Relaxed structures from a DFT study of Ni substituting for Rh at the Σ3 (111)[1-10] symmetric tilt grain boundary in CsCl-type RhAl

They can include metastable forms and reference structures, such as a clean host or a free molecule. Learned potentials proposed many of the starting structures, and made any amorphous part.

A periodic cell (Al64NiRh63), relaxed in r2SCAN:
128
Lattice="11.9142 0 0 0 11.9142 0 0 0 11.9142" pbc="T T T"
Rh 2.97 0 0.001
Rh 5.956 0 0
Rh 8.941 0 0
Ni 11.913 0 0
Rh 2.972 2.974 0.001
Rh 5.955 2.979 0
Rh 8.939 2.974 0
Rh 11.912 2.971 0
Rh 2.977 5.957 0.001
Rh 5.956 5.957 0
Rh 8.934 5.957 0
Rh 11.913 5.957 0
Rh 2.972 8.94 0
Rh 5.956 8.935 0
Rh 8.939 8.941 0
Rh 11.913 8.943 0
Al 1.467 1.468 1.469
Al 4.464 1.487 1.487
Al 7.447 1.487 1.488
Al 10.444 1.468 1.469
Al 1.486 4.465 1.488
Al 4.464 4.465 1.489
Al 7.447 4.465 1.489
Al 10.425 4.465 1.488
Al 1.486 7.45 1.488
Al 4.464 7.449 1.489
Al 7.447 7.449 1.489
Al 10.425 7.45 1.488
Al 1.467 10.446 1.469
Al 4.464 10.427 1.487
Al 7.447 10.427 1.487
Al 10.444 10.446 1.469
Rh 2.972 0 2.974
Rh 5.956 0 2.979
Rh 8.939 0 2.974
Rh 11.912 0 2.972
Rh 2.974 2.975 2.976
Rh 5.956 2.978 2.978
Rh 8.937 2.975 2.976
Rh 11.913 2.974 2.974
Rh 2.976 5.957 2.978
Rh 5.955 5.957 2.977
Rh 8.935 5.957 2.978
Rh 11.913 5.957 2.979
Rh 2.974 8.94 2.976
Rh 5.955 8.937 2.978
Rh 8.937 8.939 2.976
Rh 11.913 8.941 2.974
Al 1.485 1.487 4.466
Al 4.464 1.488 4.466
Al 7.447 1.488 4.466
Al 10.426 1.487 4.466
Al 1.487 4.465 4.466
Al 4.465 4.466 4.467
Al 7.446 4.466 4.467
Al 10.424 4.465 4.466
Al 1.487 7.449 4.466
Al 4.465 7.448 4.467
Al 7.446 7.448 4.467
Al 10.424 7.449 4.466
Al 1.485 10.428 4.466
Al 4.464 10.426 4.466
Al 7.447 10.426 4.466
Al 10.426 10.427 4.466
Rh 2.977 0 5.957
Rh 5.955 0 5.958
Rh 8.934 0 5.958
Rh 11.913 0 5.958
Rh 2.976 2.978 5.957
Rh 5.955 2.978 5.957
Rh 8.935 2.978 5.958
Rh 11.913 2.979 5.957
Rh 2.975 5.957 5.958
Rh 5.955 5.957 5.958
Rh 8.936 5.957 5.957
Rh 11.913 5.957 5.958
Rh 2.976 8.937 5.957
Rh 5.956 8.937 5.958
Rh 8.935 8.937 5.958
Rh 11.913 8.935 5.958
Al 1.485 1.487 7.449
Al 4.464 1.488 7.449
Al 7.447 1.488 7.449
Al 10.426 1.487 7.449
Al 1.487 4.465 7.449
Al 4.465 4.466 7.448
Al 7.446 4.466 7.448
Al 10.424 4.465 7.449
Al 1.487 7.449 7.449
Al 4.465 7.448 7.448
Al 7.446 7.448 7.448
Al 10.424 7.449 7.449
Al 1.485 10.427 7.449
Al 4.464 10.426 7.449
Al 7.447 10.426 7.449
Al 10.426 10.427 7.449
Rh 2.972 0 8.941
Rh 5.955 0 8.936
Rh 8.939 0 8.941
Rh 11.913 0 8.943
Rh 2.974 2.975 8.94
Rh 5.956 2.978 8.937
Rh 8.937 2.975 8.939
Rh 11.913 2.974 8.941
Rh 2.976 5.957 8.937
Rh 5.956 5.957 8.938
Rh 8.935 5.957 8.937
Rh 11.913 5.957 8.936
Rh 2.974 8.939 8.939
Rh 5.955 8.937 8.937
Rh 8.937 8.939 8.939
Rh 11.913 8.941 8.941
Al 1.467 1.468 10.446
Al 4.464 1.487 10.428
Al 7.447 1.487 10.428
Al 10.444 1.468 10.446
Al 1.486 4.465 10.428
Al 4.464 4.465 10.426
Al 7.447 4.465 10.426
Al 10.425 4.465 10.427
Al 1.486 7.45 10.427
Al 4.464 7.449 10.426
Al 7.447 7.449 10.426
Al 10.425 7.45 10.427
Al 1.467 10.446 10.446
Al 4.464 10.427 10.428
Al 7.447 10.427 10.428
Al 10.444 10.446 10.446

A periodic cell (Al56NiRh55), relaxed in r2SCAN with the first 20 atoms held:
112
Lattice="8.4246 0 0 4.2123 7.2959 0 0 0 24.8671" pbc="T T T"
Rh 2.106 1.216 0
Rh 6.318 1.216 0
Rh 4.212 4.864 0
Rh 8.425 4.864 0
Al 0 0 1.223
Al 4.212 0 1.223
Al 2.106 3.648 1.223
Al 6.318 3.648 1.223
Rh 4.212 2.432 1.934
Rh 8.425 2.432 1.934
Rh 6.318 6.08 1.934
Rh 10.531 6.08 1.934
Rh 4.212 2.432 22.933
Rh 8.425 2.432 22.933
Rh 6.318 6.08 22.933
Rh 10.531 6.08 22.933
Al 0 0 23.644
Al 4.212 0 23.644
Al 2.106 3.648 23.644
Al 6.318 3.648 23.644
Al 2.106 1.216 2.709
Al 6.318 1.216 2.711
Al 4.212 4.863 2.711
Al 8.425 4.864 2.711
Rh 2.106 3.648 3.678
Rh 6.319 3.647 3.678
Rh 4.212 7.294 3.679
Rh 8.425 7.295 3.678
Al 4.212 2.43 4.48
Al 8.424 2.43 4.48
Al 6.318 6.078 4.48
Al 10.531 6.078 4.481
Rh 2.106 1.214 5.356
Rh 6.318 1.215 5.361
Rh 4.214 4.861 5.361
Rh 8.423 4.861 5.361
Al 2.106 3.646 6.218
Al 6.318 3.645 6.218
Al 4.211 7.292 6.219
Al 8.426 7.292 6.219
Rh 4.212 2.427 7.077
Rh 8.425 2.427 7.077
Rh 6.319 6.076 7.077
Rh 10.531 6.076 7.077
Al 2.106 1.211 7.942
Al 6.318 1.21 7.959
Al 4.211 4.86 7.959
Al 8.426 4.86 7.958
Rh 0.01 0.001 8.764
Rh 4.202 0.001 8.764
Rh 2.106 3.631 8.763
Rh 6.318 3.642 8.754
Al 4.199 2.418 9.73
Al 8.438 2.419 9.73
Al 6.318 6.088 9.729
Al 10.531 6.074 9.737
Ni 2.106 1.209 10.394
Rh 6.318 1.206 10.5
Rh 4.209 4.859 10.499
Rh 8.428 4.859 10.499
Al 0.043 0.018 11.205
Al 4.169 0.018 11.205
Al 2.106 3.591 11.204
Al 6.318 3.642 11.202
Rh 4.212 2.428 12.431
Rh 8.424 2.429 12.431
Rh 6.318 6.078 12.432
Rh 10.531 6.078 12.431
Al 6.318 3.642 13.651
Al 10.531 3.652 13.651
Al 8.433 7.284 13.652
Al 12.628 7.284 13.652
Rh 2.106 1.21 14.358
Rh 6.318 1.211 14.37
Rh 4.213 4.857 14.37
Rh 8.423 4.857 14.37
Al 4.209 2.424 15.142
Al 8.427 2.424 15.142
Al 6.318 6.077 15.142
Al 10.53 6.074 15.142
Rh 2.106 3.641 16.109
Rh 6.318 3.642 16.108
Rh 4.213 7.291 16.109
Rh 8.424 7.291 16.109
Al 2.106 1.211 16.907
Al 6.318 1.211 16.911
Al 4.213 4.859 16.911
Al 8.424 4.859 16.911
Rh 4.212 2.428 17.791
Rh 8.424 2.428 17.791
Rh 6.318 6.075 17.791
Rh 10.53 6.075 17.791
Al 2.106 3.645 18.649
Al 6.318 3.645 18.648
Al 4.212 7.293 18.649
Al 8.425 7.293 18.649
Rh 2.106 1.214 19.505
Rh 6.318 1.213 19.506
Rh 4.212 4.862 19.506
Rh 8.425 4.862 19.506
Al 4.212 2.43 20.387
Al 8.425 2.43 20.387
Al 6.318 6.078 20.387
Al 10.531 6.078 20.387
Rh 2.106 3.647 21.189
Rh 6.318 3.647 21.188
Rh 4.212 7.295 21.189
Rh 8.424 7.295 21.189
Al 2.106 1.216 22.156
Al 6.319 1.216 22.157
Al 4.212 4.864 22.156
Al 8.425 4.864 22.157

A periodic cell (Al56NiRh55), relaxed in r2SCAN with the first 20 atoms held:
112
Lattice="8.4246 0 0 4.2123 7.2959 0 0 0 24.8671" pbc="T T T"
Rh 2.106 1.216 0
Rh 6.318 1.216 0
Rh 4.212 4.864 0
Rh 8.425 4.864 0
Al 0 0 1.223
Al 4.212 0 1.223
Al 2.106 3.648 1.223
Al 6.318 3.648 1.223
Rh 4.212 2.432 1.934
Rh 8.425 2.432 1.934
Rh 6.318 6.08 1.934
Rh 10.531 6.08 1.934
Rh 4.212 2.432 22.933
Rh 8.425 2.432 22.933
Rh 6.318 6.08 22.933
Rh 10.531 6.08 22.933
Al 0 0 23.644
Al 4.212 0 23.644
Al 2.106 3.648 23.644
Al 6.318 3.648 23.644
Al 2.106 1.216 2.712
Al 6.318 1.216 2.711
Al 4.212 4.863 2.711
Al 8.424 4.864 2.71
Rh 2.106 3.647 3.679
Rh 6.319 3.647 3.679
Rh 4.212 7.295 3.679
Rh 8.424 7.295 3.679
Al 4.212 2.43 4.481
Al 8.424 2.43 4.48
Al 6.318 6.078 4.48
Al 10.531 6.078 4.48
Rh 2.106 1.213 5.363
Rh 6.319 1.214 5.363
Rh 4.212 4.862 5.363
Rh 8.424 4.862 5.359
Al 2.106 3.644 6.219
Al 6.318 3.644 6.219
Al 4.212 7.293 6.22
Al 8.424 7.293 6.219
Rh 4.212 2.428 7.076
Rh 8.425 2.429 7.08
Rh 6.319 6.074 7.08
Rh 10.53 6.075 7.079
Al 2.106 1.211 7.963
Al 6.318 1.211 7.963
Al 4.212 4.859 7.963
Al 8.424 4.859 7.951
Rh 4.212 0.001 8.761
Rh 2.111 3.639 8.761
Rh 6.313 3.639 8.761
Rh 4.212 7.291 8.761
Al 4.212 2.426 9.735
Al 8.425 2.419 9.725
Al 6.312 6.078 9.724
Al 10.537 6.078 9.724
Rh 2.12 1.218 10.522
Rh 6.304 1.218 10.522
Rh 4.212 4.841 10.521
Rh 8.424 4.858 10.479
Al 6.335 3.651 11.208
Al 10.513 3.651 11.208
Al 4.212 7.29 11.211
Al 8.424 7.27 11.208
Ni 4.212 2.43 12.434
Rh 8.424 2.444 12.434
Rh 6.331 6.07 12.434
Rh 10.518 6.07 12.433
Al 6.336 3.651 13.659
Al 10.514 3.651 13.659
Al 4.212 7.29 13.655
Al 8.425 7.269 13.659
Rh 2.12 1.218 14.345
Rh 6.304 1.218 14.345
Rh 4.212 4.841 14.346
Rh 8.425 4.858 14.388
Al 4.212 2.426 15.132
Al 8.425 2.418 15.142
Al 6.312 6.078 15.143
Al 10.537 6.078 15.143
Rh 4.212 0.001 16.106
Rh 2.111 3.639 16.106
Rh 6.313 3.639 16.106
Rh 4.212 7.291 16.106
Al 2.107 1.211 16.904
Al 6.318 1.211 16.904
Al 4.212 4.859 16.904
Al 8.425 4.859 16.916
Rh 4.212 2.428 17.791
Rh 8.425 2.429 17.787
Rh 6.319 6.074 17.788
Rh 10.53 6.074 17.787
Al 2.107 3.644 18.648
Al 6.318 3.644 18.648
Al 4.212 7.292 18.647
Al 8.424 7.293 18.648
Rh 2.106 1.213 19.504
Rh 6.319 1.213 19.504
Rh 4.212 4.862 19.504
Rh 8.425 4.862 19.508
Al 4.212 2.43 20.387
Al 8.424 2.43 20.387
Al 6.318 6.078 20.387
Al 10.531 6.078 20.387
Rh 2.106 3.647 21.188
Rh 6.318 3.647 21.188
Rh 4.212 7.295 21.188
Rh 8.425 7.295 21.188
Al 2.106 1.216 22.156
Al 6.318 1.216 22.156
Al 4.212 4.863 22.156
Al 8.425 4.864 22.157

A slab (Al56NiRh55), relaxed in r2SCAN with the first 20 atoms held:
112
Lattice="8.4246 0 0 4.2123 7.2959 0 0 0 36.31" pbc="T T F"
Rh 4.208 2.438 16.63
Rh 8.42 2.438 16.63
Rh 6.314 6.086 16.63
Rh 10.526 6.086 16.63
Al 4.208 0.006 17.323
Al 8.421 0.006 17.323
Al 6.314 3.654 17.323
Al 10.527 3.654 17.323
Rh 2.102 1.222 18.542
Rh 6.314 1.222 18.542
Rh 4.208 4.87 18.542
Rh 8.42 4.87 18.542
Al 4.208 0.006 19.759
Al 8.421 0.006 19.759
Al 6.314 3.654 19.759
Al 10.527 3.654 19.759
Rh 4.208 2.438 20.448
Rh 8.42 2.438 20.448
Rh 6.314 6.086 20.448
Rh 10.526 6.086 20.448
Rh 8.42 2.441 6.498
Rh 6.316 6.084 6.498
Rh 10.524 6.084 6.498
Ni 4.208 2.438 6.672
Al 8.42 0.007 7.128
Al 6.324 3.66 7.138
Al 10.516 3.66 7.138
Al 8.42 7.29 7.138
Rh 2.131 1.239 8.069
Rh 6.284 1.239 8.069
Rh 4.208 4.836 8.068
Rh 8.42 4.87 8.096
Al 8.42 2.432 8.882
Al 6.309 6.088 8.882
Al 10.531 6.088 8.882
Al 4.208 2.438 8.951
Rh 4.208 0.005 9.8
Rh 8.42 0.006 9.789
Rh 6.314 3.654 9.8
Rh 10.526 3.654 9.8
Al 2.099 1.22 10.586
Al 6.316 1.22 10.586
Al 4.208 4.872 10.585
Al 8.42 4.869 10.593
Rh 4.208 2.438 11.514
Rh 8.42 2.437 11.497
Rh 6.314 6.086 11.496
Rh 10.526 6.086 11.496
Al 4.208 0.003 12.321
Al 8.42 0.005 12.318
Al 6.315 3.654 12.321
Al 10.525 3.654 12.321
Rh 2.101 1.221 13.198
Rh 6.315 1.221 13.198
Rh 4.208 4.87 13.197
Rh 8.42 4.87 13.199
Al 4.208 2.437 14.08
Al 8.42 2.436 14.073
Al 6.313 6.085 14.073
Al 10.527 6.085 14.073
Rh 4.208 0.005 14.877
Rh 8.42 0.005 14.877
Rh 6.314 3.653 14.877
Rh 10.526 3.653 14.877
Al 2.101 1.221 15.833
Al 6.314 1.221 15.833
Al 4.208 4.87 15.833
Al 8.42 4.87 15.835
Al 2.102 1.222 21.247
Al 6.314 1.222 21.247
Al 4.208 4.87 21.247
Al 8.42 4.87 21.247
Rh 4.208 0.005 22.202
Rh 8.42 0.005 22.202
Rh 6.314 3.653 22.202
Rh 10.526 3.653 22.202
Al 4.208 2.438 23.013
Al 8.42 2.438 23.013
Al 6.314 6.085 23.013
Al 10.526 6.085 23.013
Rh 2.102 1.222 23.878
Rh 6.314 1.222 23.878
Rh 4.208 4.87 23.878
Rh 8.42 4.87 23.878
Al 4.208 0.006 24.753
Al 8.42 0.006 24.753
Al 6.314 3.654 24.753
Al 10.526 3.654 24.753
Rh 4.208 2.438 25.588
Rh 8.42 2.438 25.588
Rh 6.314 6.086 25.588
Rh 10.526 6.086 25.588
Al 2.102 1.222 26.476
Al 6.314 1.222 26.476
Al 4.208 4.87 26.476
Al 8.42 4.87 26.476
Rh 4.208 0.007 27.26
Rh 8.42 0.007 27.26
Rh 6.314 3.655 27.26
Rh 10.526 3.655 27.26
Al 4.208 2.439 28.317
Al 8.42 2.439 28.317
Al 6.314 6.087 28.317
Al 10.526 6.087 28.317
Rh 2.102 1.223 28.96
Rh 6.314 1.223 28.96
Rh 4.208 4.871 28.96
Rh 8.42 4.871 28.96
Al 4.208 0.006 29.818
Al 8.42 0.006 29.818
Al 6.314 3.654 29.818
Al 10.526 3.654 29.818

A slab (Al56NiRh55), relaxed in r2SCAN with the first 20 atoms held:
112
Lattice="8.4246 0 0 4.2123 7.2959 0 0 0 36.31" pbc="T T F"
Rh 4.208 2.438 16.63
Rh 8.42 2.438 16.63
Rh 6.314 6.086 16.63
Rh 10.526 6.086 16.63
Al 4.208 0.006 17.323
Al 8.421 0.006 17.323
Al 6.314 3.654 17.323
Al 10.527 3.654 17.323
Rh 2.102 1.222 18.542
Rh 6.314 1.222 18.542
Rh 4.208 4.87 18.542
Rh 8.42 4.87 18.542
Al 4.208 0.006 19.759
Al 8.421 0.006 19.759
Al 6.314 3.654 19.759
Al 10.527 3.654 19.759
Rh 4.208 2.438 20.448
Rh 8.42 2.438 20.448
Rh 6.314 6.086 20.448
Rh 10.526 6.086 20.448
Rh 8.42 2.438 6.504
Rh 4.208 2.513 6.535
Rh 6.25 6.049 6.535
Rh 10.59 6.049 6.535
Al 4.208 0.007 7.111
Al 8.42 0.015 7.158
Al 6.322 3.65 7.158
Al 10.519 3.65 7.158
Rh 2.107 1.219 8.096
Rh 6.309 1.219 8.096
Ni 4.208 4.87 8.083
Rh 8.42 4.876 8.096
Al 4.208 2.449 8.897
Al 8.42 2.438 8.889
Al 6.304 6.08 8.896
Al 10.536 6.08 8.896
Rh 4.208 0.006 9.797
Rh 2.118 3.664 9.795
Rh 6.298 3.664 9.795
Rh 4.208 7.283 9.794
Al 2.104 1.22 10.592
Al 6.312 1.22 10.592
Al 4.208 4.87 10.584
Al 8.42 4.872 10.592
Rh 4.208 2.442 11.497
Rh 8.42 2.438 11.497
Rh 6.311 6.084 11.497
Rh 10.53 6.084 11.497
Al 4.208 0.005 12.317
Al 8.42 0.005 12.322
Al 6.314 3.653 12.323
Al 10.526 3.653 12.323
Rh 2.103 1.221 13.196
Rh 6.313 1.221 13.196
Rh 4.208 4.87 13.199
Rh 8.42 4.871 13.196
Al 4.208 2.438 14.074
Al 8.42 2.437 14.074
Al 6.314 6.085 14.074
Al 10.527 6.085 14.074
Rh 4.208 0.005 14.876
Rh 8.42 0.006 14.877
Rh 6.315 3.653 14.876
Rh 10.526 3.653 14.876
Al 2.102 1.222 15.834
Al 6.314 1.222 15.834
Al 4.208 4.87 15.834
Al 8.42 4.869 15.835
Al 2.102 1.222 21.247
Al 6.314 1.222 21.247
Al 4.208 4.87 21.247
Al 8.42 4.87 21.247
Rh 4.208 0.005 22.202
Rh 8.42 0.005 22.202
Rh 6.314 3.653 22.202
Rh 10.526 3.653 22.202
Al 4.208 2.437 23.013
Al 8.42 2.437 23.013
Al 6.314 6.085 23.013
Al 10.526 6.085 23.013
Rh 2.102 1.221 23.878
Rh 6.314 1.221 23.878
Rh 4.208 4.869 23.878
Rh 8.42 4.869 23.878
Al 4.208 0.005 24.754
Al 8.42 0.005 24.754
Al 6.314 3.653 24.754
Al 10.526 3.653 24.754
Rh 4.208 2.438 25.588
Rh 8.42 2.438 25.588
Rh 6.314 6.085 25.588
Rh 10.526 6.085 25.588
Al 2.102 1.222 26.476
Al 6.314 1.222 26.476
Al 4.208 4.87 26.476
Al 8.42 4.87 26.476
Rh 4.208 0.006 27.26
Rh 8.42 0.006 27.26
Rh 6.314 3.654 27.26
Rh 10.526 3.654 27.26
Al 4.208 2.438 28.317
Al 8.42 2.438 28.317
Al 6.314 6.086 28.317
Al 10.526 6.086 28.317
Rh 2.102 1.223 28.96
Rh 6.314 1.223 28.96
Rh 4.208 4.871 28.96
Rh 8.42 4.871 28.96
Al 4.208 0.006 29.818
Al 8.42 0.006 29.818
Al 6.314 3.654 29.818
Al 10.526 3.654 29.818

A slab (Al56NiRh55), relaxed in r2SCAN with the first 20 atoms held:
112
Lattice="8.4246 0 0 4.2123 7.2959 0 0 0 36.31" pbc="T T F"
Rh 4.208 2.438 16.63
Rh 8.42 2.438 16.63
Rh 6.314 6.086 16.63
Rh 10.526 6.086 16.63
Al 4.208 0.006 17.323
Al 8.421 0.006 17.323
Al 6.314 3.654 17.323
Al 10.527 3.654 17.323
Rh 2.102 1.222 18.542
Rh 6.314 1.222 18.542
Rh 4.208 4.87 18.542
Rh 8.42 4.87 18.542
Al 4.208 0.006 19.759
Al 8.421 0.006 19.759
Al 6.314 3.654 19.759
Al 10.527 3.654 19.759
Rh 4.208 2.438 20.448
Rh 8.42 2.438 20.448
Rh 6.314 6.086 20.448
Rh 10.526 6.086 20.448
Rh 4.208 2.437 6.501
Rh 8.421 2.437 6.501
Rh 6.315 6.085 6.501
Rh 10.527 6.085 6.501
Al 4.208 0.006 7.135
Al 8.421 0.006 7.135
Al 6.315 3.654 7.135
Al 10.527 3.654 7.135
Rh 2.102 1.222 8.092
Rh 6.315 1.222 8.092
Rh 4.208 4.87 8.092
Rh 8.421 4.87 8.092
Al 4.208 2.438 8.888
Al 8.421 2.438 8.888
Al 6.314 6.086 8.888
Al 10.527 6.086 8.888
Rh 4.208 0.005 9.8
Rh 8.421 0.005 9.8
Rh 6.314 3.653 9.8
Rh 10.527 3.653 9.8
Al 2.102 1.221 10.591
Al 6.314 1.221 10.591
Al 4.208 4.869 10.591
Al 8.421 4.869 10.591
Rh 4.208 2.438 11.5
Rh 8.421 2.438 11.5
Rh 6.314 6.086 11.5
Rh 10.527 6.086 11.5
Al 4.208 0.005 12.32
Al 8.42 0.005 12.32
Al 6.314 3.653 12.32
Al 10.527 3.653 12.32
Rh 2.102 1.222 13.199
Rh 6.314 1.222 13.199
Rh 4.208 4.87 13.199
Rh 8.42 4.87 13.199
Al 4.208 2.437 14.073
Al 8.42 2.437 14.073
Al 6.314 6.085 14.073
Al 10.526 6.085 14.073
Rh 4.208 0.005 14.877
Rh 8.42 0.005 14.877
Rh 6.314 3.653 14.877
Rh 10.526 3.653 14.877
Al 2.102 1.222 15.833
Al 6.314 1.222 15.833
Al 4.208 4.87 15.833
Al 8.42 4.87 15.833
Al 2.102 1.222 21.245
Al 6.314 1.221 21.247
Al 4.208 4.87 21.247
Al 8.42 4.87 21.247
Rh 4.209 0.005 22.202
Rh 8.419 0.005 22.202
Rh 6.314 3.653 22.203
Rh 10.526 3.654 22.202
Al 4.208 2.437 23.012
Al 8.42 2.437 23.012
Al 6.314 6.085 23.012
Al 10.526 6.085 23.014
Rh 2.102 1.221 23.873
Rh 6.314 1.22 23.882
Rh 4.207 4.869 23.881
Rh 8.421 4.869 23.881
Al 4.208 0.004 24.752
Al 8.42 0.004 24.752
Al 6.314 3.653 24.752
Al 10.526 3.653 24.752
Rh 4.208 2.436 25.587
Rh 8.42 2.436 25.587
Rh 6.314 6.084 25.586
Rh 10.526 6.084 25.6
Al 2.102 1.221 26.457
Al 6.314 1.221 26.479
Al 4.209 4.868 26.479
Al 8.419 4.868 26.479
Rh 0.018 0.017 27.266
Rh 4.185 0.017 27.266
Rh 2.102 3.627 27.266
Rh 6.314 3.652 27.255
Al 4.189 2.426 28.323
Al 8.439 2.426 28.323
Al 6.314 6.105 28.322
Al 10.526 6.085 28.325
Ni 2.102 1.221 28.872
Rh 6.314 1.222 28.959
Rh 4.208 4.869 28.961
Rh 8.42 4.869 28.961
Al 0.006 0.008 29.798
Al 4.197 0.008 29.798
Al 2.102 3.638 29.799
Al 6.314 3.65 29.802
